Relaxed structures: Pm-3m YZn(100) on Fm-3m LiF(100)

5 cells of YZn(100) on 8 of LiF(100), with [02-1] along [001]; the film is strained by −0.1% and −0.1% in the plane and +0.2% along its normal. The learned potential PET-MAD placed the film on the substrate, for up to three pairs of terminations. DFT then relaxed up to 6 Å on each side of the interface, with the rest of the substrate held and the rest of the film rigid, and the same atoms of each slab alone.

The interface (72 F, 72 Li, 20 Y and 20 Zn atoms), relaxed in r2SCAN+rVV10:
184
Lattice="5.6093 5.6093 0 -5.6093 5.6093 0 0 0 44.8" pbc="T T F"
F -1.398 1.402 6.895
F -4.202 4.207 6.895
F -1.398 4.207 6.895
F 1.407 4.207 6.895
F -4.202 7.011 6.895
F -1.398 7.011 6.895
F 1.407 7.011 6.895
F -1.398 9.816 6.895
Li -2.803 2.803 6.978
Li 0.002 2.803 6.978
Li -5.608 5.607 6.978
Li -2.803 5.607 6.978
Li 0.002 5.607 6.978
Li 2.806 5.607 6.978
Li -2.803 8.412 6.978
Li 0.002 8.412 6.978
Li -1.398 1.404 8.911
F -2.802 2.804 8.922
F 0.003 2.804 8.922
Li -4.203 4.209 8.911
Li -1.398 4.209 8.911
Li 1.407 4.209 8.911
F -5.607 5.609 8.922
F -2.802 5.609 8.922
F 0.003 5.609 8.922
F 2.807 5.609 8.922
Li -4.203 7.013 8.911
Li -1.398 7.013 8.911
Li 1.407 7.013 8.911
F -2.802 8.413 8.922
F 0.003 8.413 8.922
Li -1.398 9.818 8.911
Li 0 0 10.911
F -1.402 1.402 10.911
F 1.402 1.402 10.911
Li -2.805 2.805 10.911
Li 0 2.805 10.911
Li 2.805 2.805 10.911
F -4.207 4.207 10.911
F -1.402 4.207 10.911
F 1.402 4.207 10.911
F 4.207 4.207 10.911
Li -2.805 5.609 10.911
Li 0 5.609 10.911
Li 2.805 5.609 10.911
F -1.402 7.012 10.911
F 1.402 7.012 10.911
Li 0 8.414 10.911
F 0 0 12.894
Li -1.402 1.402 12.894
Li 1.402 1.402 12.894
F -2.805 2.805 12.894
F 0 2.805 12.894
F 2.805 2.805 12.894
Li -4.207 4.207 12.894
Li -1.402 4.207 12.894
Li 1.402 4.207 12.894
Li 4.207 4.207 12.894
F -2.805 5.609 12.894
F 0 5.609 12.894
F 2.805 5.609 12.894
Li -1.402 7.012 12.894
Li 1.402 7.012 12.894
F 0 8.414 12.894
Li 0 0 14.877
F -1.402 1.402 14.877
F 1.402 1.402 14.877
Li -2.805 2.805 14.877
Li 0 2.805 14.877
Li 2.805 2.805 14.877
F -4.207 4.207 14.877
F -1.402 4.207 14.877
F 1.402 4.207 14.877
F 4.207 4.207 14.877
Li -2.805 5.609 14.877
Li 0 5.609 14.877
Li 2.805 5.609 14.877
F -1.402 7.012 14.877
F 1.402 7.012 14.877
Li 0 8.414 14.877
F 0 0 16.86
Li -1.402 1.402 16.86
Li 1.402 1.402 16.86
F -2.805 2.805 16.86
F 0 2.805 16.86
F 2.805 2.805 16.86
Li -4.207 4.207 16.86
Li -1.402 4.207 16.86
Li 1.402 4.207 16.86
Li 4.207 4.207 16.86
F -2.805 5.609 16.86
F 0 5.609 16.86
F 2.805 5.609 16.86
Li -1.402 7.012 16.86
Li 1.402 7.012 16.86
F 0 8.414 16.86
F 1.391 1.409 18.846
F -1.391 4.201 18.846
Li -2.805 5.609 18.833
Li 2.804 5.609 18.837
F -1.396 7.023 18.846
F 1.396 9.806 18.846
Li -0.001 2.805 18.853
Li 2.799 2.814 18.853
F 1.407 4.218 18.861
F 4.196 4.212 18.861
Li 0.009 5.615 18.854
Li 5.6 5.604 18.854
F 1.414 7.007 18.861
F 4.202 7.001 18.861
Li -0.001 8.414 18.853
Li 2.81 8.404 18.853
F -2.804 5.61 20.743
Li 1.385 1.412 20.822
Li -1.385 4.2 20.822
Li -1.394 7.03 20.823
Li 1.394 9.798 20.822
F 0 2.805 20.863
F 2.785 2.858 20.86
Li 1.408 4.242 20.877
Li 4.173 4.213 20.876
F 0.053 5.63 20.86
F 5.556 5.59 20.861
Li 1.436 7.005 20.876
Li 4.2 6.979 20.875
F 0.001 8.414 20.863
F 2.825 8.361 20.86
F 2.805 5.61 20.976
Li -2.805 5.611 22.627
F -4.181 4.222 22.711
F -1.416 4.233 22.713
F -4.193 6.987 22.711
F -1.427 6.998 22.712
Li 0 2.806 22.868
Li -2.762 2.918 22.889
Li -5.497 5.567 22.883
Li -0.113 5.653 22.894
Li -2.847 8.302 22.89
Li 0.001 8.415 22.868
F -1.252 1.316 23.195
F 1.255 4.292 23.191
F 1.49 7.16 23.192
F -1.486 9.669 23.187
Li 2.806 5.609 23.271
Y -0.612 1.168 25.868
Y 0.623 4.432 25.872
Y 1.637 7.793 25.872
Y -1.626 9.026 25.873
Y -2.798 5.604 25.998
Zn 1.706 2.235 27.487
Zn -1.694 3.363 27.486
Zn 2.812 5.605 27.46
Zn -0.557 6.707 27.488
Zn 0.57 10.111 27.487
Y -0.553 1.116 29.3
Y 0.566 4.483 29.301
Y -2.798 5.603 29.345
Y 1.69 7.85 29.3
Y -1.678 8.967 29.3
Zn 1.689 2.238 31.049
Zn -1.677 3.36 31.049
Zn 2.811 5.604 31.049
Zn -0.555 6.726 31.049
Zn 0.567 10.091 31.049
Y -0.555 1.117 32.828
Y 0.567 4.482 32.828
Y -2.798 5.604 32.828
Y 1.689 7.848 32.828
Y -1.677 8.97 32.828
Zn 1.691 2.24 34.594
Zn -1.674 3.362 34.594
Zn 2.813 5.606 34.594
Zn -0.552 6.728 34.594
Zn 0.57 10.093 34.594
Y -0.557 1.111 36.388
Y 0.565 4.477 36.388
Y -2.8 5.599 36.388
Y 1.687 7.843 36.388
Y -1.679 8.964 36.388
Zn 1.69 2.234 37.995
Zn -1.675 3.356 37.995
Zn 2.812 5.599 37.995
Zn -0.553 6.721 37.995
Zn 0.569 10.087 37.995

The strained slab of Pm-3m YZn(100) alone (20 Y and 20 Zn atoms), relaxed in r2SCAN+rVV10:
40
Lattice="5.6093 5.6093 0 -5.6093 5.6093 0 0 0 25.6" pbc="T T F"
Y -0.551 1.118 6.806
Y 0.572 4.482 6.807
Y -2.794 5.604 6.804
Y 1.692 7.847 6.807
Y -1.671 8.971 6.807
Zn 1.694 2.237 8.39
Zn -1.673 3.362 8.39
Zn 2.815 5.604 8.391
Zn -0.552 6.725 8.391
Zn 0.573 10.093 8.39
Y -0.551 1.118 10.214
Y 0.572 4.482 10.214
Y -2.794 5.604 10.214
Y 1.693 7.848 10.214
Y -1.672 8.97 10.214
Zn 1.693 2.239 11.955
Zn -1.673 3.361 11.955
Zn 2.815 5.604 11.955
Zn -0.551 6.726 11.955
Zn 0.571 10.092 11.955
Y -0.551 1.117 13.735
Y 0.571 4.482 13.735
Y -2.794 5.604 13.735
Y 1.693 7.848 13.735
Y -1.672 8.97 13.735
Zn 1.695 2.241 15.501
Zn -1.67 3.362 15.501
Zn 2.817 5.606 15.501
Zn -0.548 6.728 15.501
Zn 0.574 10.094 15.501
Y -0.553 1.112 17.294
Y 0.569 4.477 17.294
Y -2.796 5.599 17.294
Y 1.691 7.843 17.294
Y -1.674 8.965 17.294
Zn 1.694 2.234 18.902
Zn -1.671 3.356 18.902
Zn 2.816 5.6 18.902
Zn -0.549 6.722 18.902
Zn 0.573 10.087 18.902

The interface (72 F, 72 Li, 20 Y and 20 Zn atoms), relaxed in r2SCAN+rVV10:
184
Lattice="5.6093 5.6093 0 -5.6093 5.6093 0 0 0 44.8" pbc="T T F"
F -1.398 1.402 7.006
F -4.202 4.207 7.006
F -1.398 4.207 7.006
F 1.407 4.207 7.006
F -4.202 7.011 7.006
F -1.398 7.011 7.006
F 1.407 7.011 7.006
F -1.398 9.816 7.006
Li -2.803 2.803 7.088
Li 0.002 2.803 7.088
Li -5.608 5.607 7.088
Li -2.803 5.607 7.088
Li 0.002 5.607 7.088
Li 2.806 5.607 7.088
Li -2.803 8.412 7.088
Li 0.002 8.412 7.088
Li -1.398 1.404 9.021
F -2.802 2.804 9.032
F 0.003 2.804 9.032
Li -4.203 4.209 9.021
Li -1.398 4.209 9.021
Li 1.407 4.209 9.021
F -5.607 5.609 9.032
F -2.802 5.609 9.032
F 0.003 5.609 9.032
F 2.807 5.609 9.032
Li -4.203 7.013 9.021
Li -1.398 7.013 9.021
Li 1.407 7.013 9.021
F -2.802 8.413 9.032
F 0.003 8.413 9.032
Li -1.398 9.818 9.021
Li 0 0 11.021
F -1.402 1.402 11.021
F 1.402 1.402 11.021
Li -2.805 2.805 11.021
Li 0 2.805 11.021
Li 2.805 2.805 11.021
F -4.207 4.207 11.021
F -1.402 4.207 11.021
F 1.402 4.207 11.021
F 4.207 4.207 11.021
Li -2.805 5.609 11.021
Li 0 5.609 11.021
Li 2.805 5.609 11.021
F -1.402 7.012 11.021
F 1.402 7.012 11.021
Li 0 8.414 11.021
F 0 0 13.005
Li -1.402 1.402 13.005
Li 1.402 1.402 13.005
F -2.805 2.805 13.005
F 0 2.805 13.005
F 2.805 2.805 13.005
Li -4.207 4.207 13.005
Li -1.402 4.207 13.005
Li 1.402 4.207 13.005
Li 4.207 4.207 13.005
F -2.805 5.609 13.005
F 0 5.609 13.005
F 2.805 5.609 13.005
Li -1.402 7.012 13.005
Li 1.402 7.012 13.005
F 0 8.414 13.005
Li 0 0 14.988
F -1.402 1.402 14.988
F 1.402 1.402 14.988
Li -2.805 2.805 14.988
Li 0 2.805 14.988
Li 2.805 2.805 14.988
F -4.207 4.207 14.988
F -1.402 4.207 14.988
F 1.402 4.207 14.988
F 4.207 4.207 14.988
Li -2.805 5.609 14.988
Li 0 5.609 14.988
Li 2.805 5.609 14.988
F -1.402 7.012 14.988
F 1.402 7.012 14.988
Li 0 8.414 14.988
F 0 0 16.971
Li -1.402 1.402 16.971
Li 1.402 1.402 16.971
F -2.805 2.805 16.971
F 0 2.805 16.971
F 2.805 2.805 16.971
Li -4.207 4.207 16.971
Li -1.402 4.207 16.971
Li 1.402 4.207 16.971
Li 4.207 4.207 16.971
F -2.805 5.609 16.971
F 0 5.609 16.971
F 2.805 5.609 16.971
Li -1.402 7.012 16.971
Li 1.402 7.012 16.971
F 0 8.414 16.971
Li -0.004 0.003 18.957
F -1.402 1.408 18.96
F 1.4 1.406 18.96
Li -2.802 2.806 18.956
Li -0.001 2.805 18.957
Li 2.801 2.802 18.956
F -4.203 4.21 18.952
F -1.397 4.208 18.96
F 1.399 4.204 18.96
F 4.203 4.207 18.951
Li -2.805 5.612 18.956
Li 0.002 5.607 18.956
Li 2.803 5.609 18.956
F -1.401 7.007 18.957
F 1.406 7.008 18.957
Li 0 8.413 18.954
F -0.007 0.011 20.926
F -2.787 2.82 20.948
F 2.79 2.803 20.947
Li -4.197 4.215 20.936
Li 4.195 4.207 20.936
F -2.792 5.607 20.947
F 2.794 5.599 20.948
F 0.004 8.409 20.909
Li -1.409 1.413 20.966
Li 1.394 1.407 20.963
F -0.003 2.824 20.989
Li -1.393 4.213 20.955
Li 1.4 4.197 20.959
F 0.008 5.587 20.973
Li -1.402 7.001 20.952
Li 1.412 7.003 20.953
Li 0.016 8.431 22.833
Li -2.835 5.628 22.938
F -1.391 7.022 22.916
F 1.409 7.017 22.913
Li -2.755 8.384 22.928
Li 2.765 8.433 22.932
F -1.393 9.808 22.889
F 1.398 9.819 22.885
Li -0.025 11.185 22.872
Li -0.011 2.762 23.02
Li 2.83 5.605 22.95
Li 0.019 5.668 22.975
F -4.224 6.987 22.953
F 4.181 7.02 22.952
F 1.439 4.174 23.107
F -1.398 4.253 23.106
Zn 1.71 3.866 25.587
Zn -1.382 4.623 25.6
Zn -4.874 6.008 25.76
Zn 3.084 7.211 25.78
Zn -0.223 8.335 25.767
Y -2.553 7.135 27.315
Y -3.668 3.819 27.417
Y 4.092 4.868 27.37
Y 0.77 6.022 27.396
Y -0.292 2.636 27.46
Zn 1.941 3.764 29.207
Zn -1.457 4.93 29.209
Zn -4.806 6.013 29.181
Zn 3.03 7.128 29.179
Zn -0.345 8.263 29.167
Y -0.326 2.655 30.93
Y -3.692 3.776 30.93
Y 4.161 4.898 30.93
Y 0.796 6.02 30.93
Y -2.57 7.142 30.93
Zn 1.918 3.776 32.709
Zn -1.448 4.898 32.709
Zn -4.814 6.02 32.709
Zn 3.039 7.142 32.709
Zn -0.326 8.264 32.709
Y -0.327 2.653 34.469
Y -3.692 3.775 34.469
Y 4.161 4.897 34.469
Y 0.795 6.019 34.469
Y -2.57 7.141 34.469
Zn 1.916 3.776 36.312
Zn -1.449 4.897 36.312
Zn -4.815 6.019 36.312
Zn 3.038 7.141 36.312
Zn -0.327 8.263 36.312
Y -0.33 2.648 37.948
Y -3.695 3.77 37.948
Y 4.158 4.891 37.948
Y 0.792 6.013 37.948
Y -2.573 7.135 37.948

The strained slab of Pm-3m YZn(100) alone (20 Y and 20 Zn atoms), relaxed in r2SCAN+rVV10:
40
Lattice="5.6093 5.6093 0 -5.6093 5.6093 0 0 0 25.6" pbc="T T F"
Zn 1.938 3.775 6.663
Zn -1.442 4.909 6.663
Zn -4.794 6.028 6.662
Zn 3.051 7.146 6.661
Zn -0.321 8.263 6.663
Y -0.315 2.66 8.339
Y -3.682 3.779 8.34
Y 4.177 4.905 8.339
Y 0.809 6.022 8.339
Y -2.558 7.146 8.344
Zn 1.93 3.782 10.135
Zn -1.436 4.904 10.135
Zn -4.801 6.028 10.135
Zn 3.051 7.149 10.134
Zn -0.313 8.268 10.135
Y -0.314 2.661 11.88
Y -3.679 3.783 11.88
Y 4.173 4.905 11.88
Y 0.808 6.027 11.88
Y -2.558 7.149 11.88
Zn 1.93 3.783 13.659
Zn -1.436 4.905 13.659
Zn -4.801 6.027 13.659
Zn 3.052 7.149 13.659
Zn -0.314 8.271 13.659
Y -0.314 2.66 15.419
Y -3.68 3.782 15.419
Y 4.173 4.904 15.419
Y 0.807 6.025 15.419
Y -2.558 7.147 15.419
Zn 1.929 3.782 17.262
Zn -1.437 4.904 17.262
Zn -4.803 6.026 17.262
Zn 3.05 7.148 17.262
Zn -0.315 8.27 17.262
Y -0.317 2.654 18.898
Y -3.683 3.776 18.898
Y 4.17 4.898 18.898
Y 0.804 6.02 18.898
Y -2.561 7.142 18.898
